Relaxed point defects in ScAlO3 (R3c)

Each is one defect in a periodic cell, named by the atoms that it adds and removes. Nearby atoms may have rearranged, and its site needn't be the most stable one. Unless it was free, the lattice is the bulk crystal's, which may come from another functional.

One interstitial Cl atom (Al16ClO48Sc16, charge -1), loosely relaxed in r2SCAN:
81
Lattice="-5.0679 -8.7779 0 -10.1358 0 0 -5.0679 -2.926 -8.7728" pbc="T T T"
Al -12.735 -7.33 -8.698
Al -7.602 -7.33 -8.662
Al -10.149 -2.937 -8.716
O -8.731 -8.549 -7.909
O -13.289 -5.769 -7.852
O -10.76 -10.267 -7.818
O -11.13 -7.632 -7.795
O -11.235 -4.167 -7.803
O -6.05 -4.118 -7.775
O -8.554 -3.228 -7.798
O -13.685 -3.131 -7.797
O -15.704 -10.222 -7.741
O -13.782 -8.494 -7.744
O -8.142 -5.803 -7.741
O -16.255 -7.762 -7.65
Sc -12.759 -10.219 -7.256
Sc -15.28 -5.951 -7.315
Sc -17.719 -10.162 -7.219
Sc -10.158 -5.86 -7.236
Al -10.168 -8.732 -6.61
Al -12.687 -4.427 -6.574
Al -15.222 -8.803 -6.47
Al -7.651 -4.397 -6.546
Sc -5.088 -2.913 -6.208
O -9.094 -9.947 -5.833
O -14.34 -4.764 -5.774
O -9.615 -7.233 -5.66
O -14.106 -10.02 -5.631
O -16.815 -9.087 -5.553
O -11.702 -9.088 -5.579
O -14.693 -7.286 -5.556
O -11.651 -5.651 -5.644
O -6.593 -5.602 -5.586
O -9.232 -4.699 -5.626
O -12.122 -2.88 -5.599
O -7.049 -2.866 -5.644
Sc -10.107 -2.929 -5.081
Sc -12.701 -7.33 -5.029
Sc -7.646 -7.319 -5.038
Al -10.182 -5.846 -4.362
Al -5.113 -5.807 -4.347
Al -7.587 -1.51 -4.326
Al -12.508 -1.445 -4.224
Cl -4.234 -2.876 -3.972
O -10.717 -1.624 -3.625
O -8.262 -8.71 -3.48
O -6.199 -7.125 -3.454
O -13.603 -6.063 -3.451
O -8.609 -2.822 -3.462
O -13.228 -8.664 -3.449
O -11.202 -7.081 -3.421
O -8.605 -6.166 -3.431
O -10.723 -4.299 -3.411
O -5.706 -4.654 -2.985
O -6.346 -1.678 -2.995
Sc -15.173 -8.681 -2.921
Sc -10.232 -8.804 -2.79
Sc -7.667 -4.491 -2.781
Sc -12.639 -4.303 -2.705
O -2.462 -2.283 -2.568
Al -7.663 -7.388 -2.171
Al -12.697 -7.256 -2.182
Al -10.102 -2.902 -2.177
Al -5.268 -2.947 -2.036
O -6.585 -8.634 -1.303
O -14.333 -7.509 -1.283
O -9.517 -1.359 -1.289
O -9.255 -7.625 -1.217
O -12.142 -5.764 -1.217
O -9.085 -4.224 -1.23
O -3.984 -4.023 -1.157
O -4.628 -1.419 -1.164
O -11.697 -8.446 -1.149
O -7.166 -5.932 -1.114
O -6.708 -3.318 -1.068
Sc -5.147 -5.726 -0.804
O -11.414 -3.309 -0.826
Sc -2.553 -1.599 -0.719
Sc -7.545 -1.469 -0.742
Sc -10.174 -5.858 -0.591
Al -15.235 -8.759 -0.162

One interstitial Cl atom (Al16ClO48Sc16, charge +1), loosely relaxed in r2SCAN:
81
Lattice="-5.0679 -8.7779 0 -10.1358 0 0 -5.0679 -2.926 -8.7728" pbc="T T T"
Al -12.656 -7.319 -8.661
Al -10.123 -2.919 -8.727
Al -5.055 -2.946 -8.693
O -15.738 -10.153 -7.796
O -10.655 -10.177 -7.801
O -8.538 -8.542 -7.761
O -11.041 -7.644 -7.844
O -8.174 -5.882 -7.765
O -13.148 -5.796 -7.757
O -6.123 -4.2 -7.819
O -11.215 -4.093 -7.786
O -8.518 -3.21 -7.827
O -13.73 -8.514 -7.738
O -16.197 -7.545 -7.747
O -13.654 -3.281 -7.728
Sc -10.226 -5.822 -7.285
Sc -17.722 -10.346 -7.23
Sc -12.658 -10.23 -7.22
Sc -15.105 -5.821 -7.238
Al -10.18 -8.793 -6.569
Al -7.639 -4.308 -6.617
Al -15.169 -8.796 -6.509
Al -12.67 -4.391 -6.493
Sc -7.648 -7.423 -6.192
O -9.637 -7.234 -5.683
O -6.485 -5.585 -5.747
O -9.329 -4.6 -5.748
O -14.136 -10.024 -5.606
O -9.08 -9.969 -5.6
O -16.781 -9.076 -5.633
O -11.739 -9.085 -5.625
O -11.67 -5.657 -5.608
O -12.136 -2.859 -5.585
O -7.038 -2.873 -5.619
O -14.689 -7.256 -5.542
O -14.245 -4.684 -5.547
Sc -12.69 -7.37 -5.006
Sc -10.159 -2.89 -5.007
Sc -5.045 -2.907 -4.997
Al -10.262 -5.854 -4.403
Al -7.594 -10.132 -4.321
Cl -7.671 -5.905 -4.337
Al -7.589 -1.476 -4.348
Al -15.106 -5.872 -4.24
O -11.179 -7.155 -3.459
O -10.713 -4.299 -3.453
O -13.206 -8.738 -3.402
O -13.507 -6.134 -3.396
O -5.588 -4.299 -3.393
O -8.646 -2.699 -3.395
O -3.567 -2.641 -3.403
O -11.066 -1.709 -3.402
O -6.004 -1.743 -3.401
O -8.091 -8.697 -3.289
O -8.855 -6.108 -3.087
O -5.822 -6.98 -2.996
Sc -12.668 -4.344 -2.909
Sc -15.146 -8.784 -2.763
Sc -10.071 -8.783 -2.817
Sc -7.572 -4.228 -2.626
Al -12.602 -7.314 -2.152
Al -10.155 -2.908 -2.153
Al -5.027 -2.919 -2.151
Al -7.542 -7.376 -2.089
O -12.019 -5.776 -1.258
O -4.02 -4.23 -1.256
O -11.761 -3.19 -1.255
O -11.576 -8.553 -1.215
O -6.616 -3.175 -1.152
O -9.579 -1.415 -1.186
O -4.506 -1.445 -1.168
O -6.504 -8.545 -1.127
O -14.122 -7.639 -1.108
O -9.153 -7.642 -1.142
O -7.141 -5.779 -1.148
O -9.12 -4.087 -1.131
Sc -5.121 -5.951 -0.78
Sc -2.516 -1.429 -0.677
Sc -10.059 -5.876 -0.641
Sc -7.594 -1.417 -0.611
Al -12.656 -4.409 -0.136

One interstitial Cl atom (Al16ClO48Sc16, charge +3), loosely relaxed in r2SCAN:
81
Lattice="-5.0679 -8.7779 0 -10.1358 0 0 -5.0679 -2.926 -8.7728" pbc="T T T"
Al -10.132 -2.918 -8.691
Al -5.051 -2.915 -8.739
Al -12.66 -7.34 -8.647
O -6.105 -4.2 -7.881
O -15.74 -10.152 -7.766
O -10.654 -10.186 -7.772
O -8.551 -8.541 -7.766
O -16.203 -7.551 -7.763
O -11.06 -7.644 -7.77
O -8.161 -5.877 -7.76
O -13.119 -5.791 -7.756
O -13.617 -3.247 -7.803
O -8.524 -3.238 -7.79
O -13.725 -8.524 -7.726
O -11.155 -4.109 -7.718
Sc -10.201 -5.864 -7.254
Sc -15.078 -5.836 -7.326
Sc -17.703 -10.352 -7.198
Sc -12.663 -10.242 -7.193
Al -7.543 -4.314 -6.66
Al -15.157 -8.811 -6.484
Al -10.188 -8.819 -6.499
Al -12.639 -4.38 -6.509
Sc -7.643 -7.454 -6.233
O -6.449 -5.598 -5.763
O -14.146 -10.056 -5.582
O -9.062 -9.966 -5.581
O -16.771 -9.056 -5.6
O -11.743 -9.101 -5.583
O -9.618 -7.26 -5.638
O -14.66 -7.239 -5.576
O -11.616 -5.625 -5.588
O -14.236 -4.637 -5.624
O -12.117 -2.86 -5.571
O -7.011 -2.881 -5.631
O -9.044 -4.775 -5.506
Sc -12.682 -7.371 -5.013
Sc -10.14 -2.943 -4.986
Sc -5.044 -2.87 -4.993
Al -15.051 -5.762 -4.405
Al -7.603 -10.14 -4.306
Al -10.274 -5.905 -4.347
Cl -7.595 -5.934 -4.343
Al -7.603 -1.484 -4.335
O -6.306 -6.824 -3.495
O -13.241 -8.733 -3.407
O -11.207 -7.147 -3.42
O -13.597 -6.145 -3.418
O -10.69 -4.335 -3.427
O -5.576 -4.3 -3.424
O -8.641 -2.719 -3.389
O -3.561 -2.651 -3.385
O -6.029 -1.763 -3.371
O -11.046 -1.73 -3.422
O -8.138 -8.742 -3.225
O -8.761 -6.125 -3.122
Sc -12.669 -4.359 -2.904
Sc -15.18 -8.805 -2.82
Sc -10.126 -8.808 -2.787
Sc -7.526 -4.193 -2.603
Al -12.657 -7.309 -2.149
Al -10.135 -2.917 -2.149
Al -5.01 -2.914 -2.143
Al -7.667 -7.385 -2.016
O -12.07 -5.769 -1.261
O -11.74 -3.18 -1.259
O -11.632 -8.537 -1.179
O -6.498 -8.507 -1.215
O -14.269 -7.562 -1.236
O -7.074 -5.803 -1.166
O -4.013 -4.193 -1.238
O -9.559 -1.376 -1.248
O -4.533 -1.423 -1.155
O -9.212 -7.614 -1.11
O -9.103 -4.096 -1.11
O -6.586 -3.204 -1.125
Sc -2.529 -1.418 -0.737
Sc -10.127 -5.856 -0.585
Sc -5.083 -5.855 -0.605
Sc -7.577 -1.433 -0.609
Al -12.653 -4.375 -0.146

One interstitial Cl atom (Al16ClO48Sc16, charge +5), loosely relaxed in r2SCAN:
81
Lattice="-5.0679 -8.7779 0 -10.1358 0 0 -5.0679 -2.926 -8.7728" pbc="T T T"
Al -12.68 -7.269 -8.709
Al -7.631 -7.34 -8.693
Al -10.106 -2.952 -8.685
O -10.964 -7.407 -7.929
O -8.288 -5.79 -7.851
O -11.123 -4.296 -7.852
O -15.691 -10.2 -7.801
O -10.706 -10.238 -7.82
O -8.672 -8.58 -7.769
O -13.719 -8.491 -7.809
O -16.184 -7.647 -7.806
O -13.233 -5.752 -7.772
O -6.043 -4.14 -7.817
O -13.667 -3.155 -7.818
O -8.514 -3.232 -7.758
Sc -17.651 -10.192 -7.292
Sc -12.759 -10.196 -7.298
Sc -15.203 -5.95 -7.293
Sc -10.122 -5.837 -6.865
Al -15.2 -8.776 -6.554
Al -10.097 -8.745 -6.519
Al -12.648 -4.432 -6.517
Al -7.64 -4.384 -6.512
Sc -5.064 -2.925 -6.347
O -11.732 -9.061 -5.681
O -6.542 -5.624 -5.654
O -12.125 -2.858 -5.66
O -9.101 -10.054 -5.635
O -14.189 -10.031 -5.638
O -16.794 -9.025 -5.633
O -14.62 -7.275 -5.637
O -14.288 -4.644 -5.633
O -7.007 -2.855 -5.636
O -9.613 -7.295 -5.487
O -11.642 -5.586 -5.478
O -9.138 -4.678 -5.465
Sc -12.639 -7.337 -4.994
Sc -7.598 -7.277 -4.991
Sc -10.169 -2.94 -4.992
Al -17.693 -10.163 -4.491
Al -12.757 -10.243 -4.496
Al -15.154 -5.931 -4.491
Al -10.137 -5.857 -4.196
Cl -5.065 -2.925 -3.956
O -13.152 -8.772 -3.443
O -8.135 -8.748 -3.435
O -6.093 -7.014 -3.439
O -13.641 -6.141 -3.437
O -5.586 -4.203 -3.386
O -8.635 -2.667 -3.443
O -3.695 -2.732 -3.39
O -11.155 -1.777 -3.44
O -5.918 -1.826 -3.404
O -11.184 -7.083 -3.332
O -8.554 -6.163 -3.329
O -10.67 -4.331 -3.333
Sc -15.2 -8.783 -2.979
Sc -10.037 -8.661 -2.721
Sc -12.61 -4.538 -2.733
Sc -7.771 -4.367 -2.748
Al -12.649 -7.384 -2.151
Al -10.207 -2.91 -2.15
Al -7.551 -7.27 -2.149
O -6.533 -8.527 -1.29
O -14.247 -7.645 -1.295
O -9.628 -1.401 -1.292
O -11.595 -8.601 -1.198
O -9.13 -7.612 -1.174
O -12.142 -5.849 -1.184
O -7.021 -5.741 -1.211
O -4.027 -4.264 -1.204
O -9.13 -4.122 -1.189
O -11.79 -3.211 -1.201
O -6.764 -3.147 -1.223
O -4.453 -1.394 -1.178
Al -5.097 -2.965 -0.794
Sc -5.059 -5.954 -0.633
Sc -10.132 -5.862 -0.638
Sc -7.693 -1.412 -0.621
Sc -2.47 -1.417 -0.617
Al -15.207 -8.781 -0.216

One interstitial Cl atom (Al16ClO48Sc16, atomic moments summing to 0.9 μB), loosely relaxed in r2SCAN:
81
Lattice="-5.0679 -8.7779 0 -10.1358 0 0 -5.0679 -2.926 -8.7728" pbc="T T T"
Al -12.728 -7.33 -8.686
Al -7.605 -7.317 -8.687
Al -10.152 -2.935 -8.712
O -8.713 -8.546 -7.891
O -10.739 -10.271 -7.789
O -15.701 -10.205 -7.754
O -11.114 -7.633 -7.799
O -13.265 -5.769 -7.823
O -8.136 -5.795 -7.759
O -11.226 -4.154 -7.783
O -6.049 -4.127 -7.765
O -8.547 -3.228 -7.801
O -13.685 -3.138 -7.783
O -13.766 -8.501 -7.738
O -16.21 -7.697 -7.731
Sc -17.709 -10.168 -7.268
Sc -15.241 -5.931 -7.266
Sc -12.749 -10.215 -7.238
Sc -10.157 -5.858 -7.229
Al -10.15 -8.732 -6.593
Al -12.672 -4.418 -6.553
Al -15.206 -8.783 -6.497
Al -7.64 -4.399 -6.539
Sc -5.082 -2.9 -6.193
O -9.058 -9.954 -5.772
O -14.333 -4.751 -5.755
O -9.615 -7.228 -5.654
O -14.123 -10.017 -5.611
O -11.695 -9.088 -5.578
O -16.8 -9.041 -5.61
O -14.685 -7.274 -5.561
O -11.646 -5.642 -5.623
O -6.585 -5.605 -5.583
O -9.224 -4.692 -5.624
O -12.116 -2.855 -5.608
O -7.042 -2.865 -5.638
Sc -10.106 -2.93 -5.061
Sc -12.694 -7.332 -5.02
Sc -7.65 -7.292 -5.036
Al -17.615 -10.161 -4.371
Al -10.176 -5.851 -4.362
Al -5.123 -5.83 -4.325
Al -7.57 -1.507 -4.322
Cl -4.194 -3.02 -3.933
O -10.819 -1.658 -3.555
O -8.263 -8.696 -3.5
O -13.219 -8.679 -3.436
O -11.206 -7.074 -3.409
O -6.191 -7.148 -3.448
O -8.605 -6.166 -3.418
O -13.613 -6.086 -3.43
O -10.697 -4.303 -3.417
O -8.613 -2.792 -3.446
O -6.272 -1.695 -3.058
O -5.747 -4.674 -2.984
Sc -15.168 -8.705 -2.914
Sc -10.232 -8.791 -2.798
Sc -7.687 -4.486 -2.768
Sc -12.598 -4.381 -2.709
O -2.625 -2.249 -2.719
Al -7.656 -7.389 -2.173
Al -12.703 -7.279 -2.167
Al -10.07 -2.902 -2.173
Al -5.292 -2.959 -2.031
O -6.596 -8.655 -1.294
O -14.341 -7.526 -1.269
O -9.515 -1.362 -1.274
O -9.245 -7.649 -1.221
O -12.134 -5.779 -1.204
O -9.111 -4.204 -1.201
O -3.985 -4.034 -1.177
O -4.634 -1.432 -1.157
O -11.698 -8.461 -1.139
O -7.173 -5.934 -1.105
O -6.733 -3.303 -1.071
O -11.528 -3.24 -1.022
Sc -5.147 -5.732 -0.794
Sc -2.607 -1.557 -0.683
Sc -7.559 -1.466 -0.691
Sc -10.151 -5.877 -0.604
Al -15.241 -8.773 -0.147

One interstitial Cl atom (Al16ClO48Sc16, charge +2, atomic moments summing to 0.9 μB), loosely relaxed in r2SCAN:
81
Lattice="-5.0679 -8.7779 0 -10.1358 0 0 -5.0679 -2.926 -8.7728" pbc="T T T"
Al -12.662 -7.326 -8.656
Al -10.125 -2.917 -8.714
Al -5.057 -2.934 -8.719
O -15.737 -10.155 -7.783
O -10.656 -10.182 -7.785
O -8.549 -8.544 -7.764
O -16.198 -7.552 -7.754
O -11.053 -7.644 -7.807
O -8.167 -5.88 -7.767
O -13.14 -5.79 -7.76
O -6.113 -4.201 -7.84
O -11.186 -4.099 -7.753
O -13.635 -3.259 -7.771
O -8.519 -3.219 -7.812
O -13.726 -8.518 -7.734
Sc -15.096 -5.829 -7.271
Sc -10.213 -5.841 -7.277
Sc -17.709 -10.349 -7.215
Sc -12.661 -10.234 -7.209
Al -7.592 -4.307 -6.637
Al -15.163 -8.802 -6.503
Al -10.184 -8.805 -6.532
Al -12.663 -4.387 -6.503
Sc -7.641 -7.44 -6.208
O -6.485 -5.599 -5.751
O -9.627 -7.238 -5.663
O -9.222 -4.657 -5.671
O -14.14 -10.035 -5.592
O -9.073 -9.964 -5.589
O -16.773 -9.07 -5.619
O -11.74 -9.094 -5.606
O -14.672 -7.244 -5.571
O -11.653 -5.646 -5.607
O -14.251 -4.665 -5.582
O -12.137 -2.862 -5.579
O -7.026 -2.876 -5.622
Sc -12.688 -7.374 -5.014
Sc -10.161 -2.904 -5
Sc -5.044 -2.891 -4.994
Al -10.284 -5.88 -4.383
Al -7.602 -10.131 -4.314
Cl -7.655 -5.907 -4.332
Al -15.081 -5.829 -4.309
Al -7.594 -1.479 -4.34
O -13.227 -8.733 -3.406
O -11.192 -7.156 -3.442
O -13.535 -6.134 -3.411
O -10.705 -4.318 -3.449
O -5.579 -4.301 -3.402
O -8.645 -2.711 -3.395
O -3.566 -2.638 -3.391
O -6.015 -1.752 -3.385
O -11.062 -1.726 -3.411
O -8.109 -8.702 -3.273
O -5.952 -6.971 -3.182
O -8.823 -6.098 -3.106
Sc -12.667 -4.345 -2.906
Sc -15.168 -8.803 -2.799
Sc -10.092 -8.792 -2.804
Sc -7.546 -4.212 -2.615
Al -12.631 -7.31 -2.155
Al -7.583 -7.385 -2.054
Al -10.141 -2.915 -2.149
Al -5.019 -2.914 -2.146
O -12.045 -5.773 -1.257
O -11.745 -3.192 -1.255
O -11.606 -8.542 -1.195
O -6.506 -8.543 -1.16
O -14.208 -7.594 -1.183
O -7.103 -5.791 -1.155
O -4.012 -4.207 -1.243
O -9.565 -1.401 -1.213
O -4.519 -1.43 -1.163
O -9.174 -7.625 -1.135
O -9.109 -4.096 -1.123
O -6.6 -3.189 -1.137
Sc -5.099 -5.889 -0.671
Sc -2.523 -1.437 -0.692
Sc -10.091 -5.87 -0.616
Sc -7.586 -1.425 -0.61
Al -12.651 -4.397 -0.134

One interstitial Cl atom (Al16ClO48Sc16, charge +4, atomic moments summing to 0.8 μB), loosely relaxed in r2SCAN:
81
Lattice="-5.0679 -8.7779 0 -10.1358 0 0 -5.0679 -2.926 -8.7728" pbc="T T T"
Al -12.679 -7.288 -8.703
Al -7.621 -7.338 -8.7
Al -10.106 -2.932 -8.701
O -11.007 -7.496 -7.871
O -8.276 -5.784 -7.869
O -11.122 -4.277 -7.871
O -15.696 -10.194 -7.796
O -10.694 -10.25 -7.79
O -8.672 -8.567 -7.779
O -13.731 -8.494 -7.797
O -16.185 -7.645 -7.796
O -13.218 -5.76 -7.781
O -6.046 -4.137 -7.791
O -13.666 -3.169 -7.79
O -8.516 -3.228 -7.779
Sc -17.665 -10.194 -7.289
Sc -12.748 -10.202 -7.289
Sc -15.197 -5.939 -7.29
Sc -10.136 -5.854 -6.94
Al -15.204 -8.779 -6.545
Al -10.117 -8.749 -6.528
Al -12.651 -4.42 -6.53
Al -7.638 -4.389 -6.529
Sc -5.068 -2.928 -6.221
O -11.753 -9.05 -5.688
O -6.558 -5.654 -5.688
O -12.093 -2.855 -5.691
O -14.182 -10.028 -5.631
O -9.091 -10.043 -5.641
O -16.796 -9.038 -5.63
O -14.632 -7.271 -5.631
O -14.284 -4.664 -5.641
O -7.03 -2.855 -5.64
O -9.616 -7.289 -5.506
O -11.637 -5.587 -5.508
O -9.154 -4.685 -5.507
Sc -12.654 -7.328 -5.003
Sc -7.601 -7.297 -5.003
Sc -10.153 -2.934 -5.003
Al -17.698 -10.185 -4.476
Al -12.739 -10.237 -4.474
Al -15.172 -5.915 -4.475
Al -10.135 -5.852 -4.246
Cl -5.065 -2.926 -3.68
O -13.188 -8.742 -3.441
O -8.134 -8.741 -3.431
O -6.106 -7.049 -3.443
O -13.638 -6.145 -3.432
O -5.707 -4.448 -3.415
O -8.636 -2.675 -3.433
O -3.423 -2.731 -3.418
O -11.114 -1.764 -3.442
O -6.075 -1.598 -3.41
O -11.198 -7.053 -3.348
O -8.563 -6.17 -3.349
O -10.647 -4.33 -3.349
Sc -15.204 -8.778 -2.942
Sc -10.049 -8.629 -2.757
Sc -12.583 -4.545 -2.754
Sc -7.774 -4.387 -2.755
Al -12.663 -7.369 -2.152
Al -7.561 -7.285 -2.153
Al -10.183 -2.905 -2.153
O -6.533 -8.523 -1.263
O -14.249 -7.636 -1.261
O -9.622 -1.399 -1.263
O -11.603 -8.571 -1.191
O -9.145 -7.594 -1.179
O -12.137 -5.844 -1.178
O -7.045 -5.766 -1.193
O -4.021 -4.267 -1.221
O -9.125 -4.125 -1.18
O -11.756 -3.222 -1.192
O -6.749 -3.163 -1.222
O -4.428 -1.353 -1.223
Al -5.067 -2.927 -0.999
Sc -10.135 -5.854 -0.623
Sc -5.078 -5.943 -0.625
Sc -7.675 -1.41 -0.626
Sc -2.451 -1.427 -0.625
Al -15.202 -8.779 -0.151
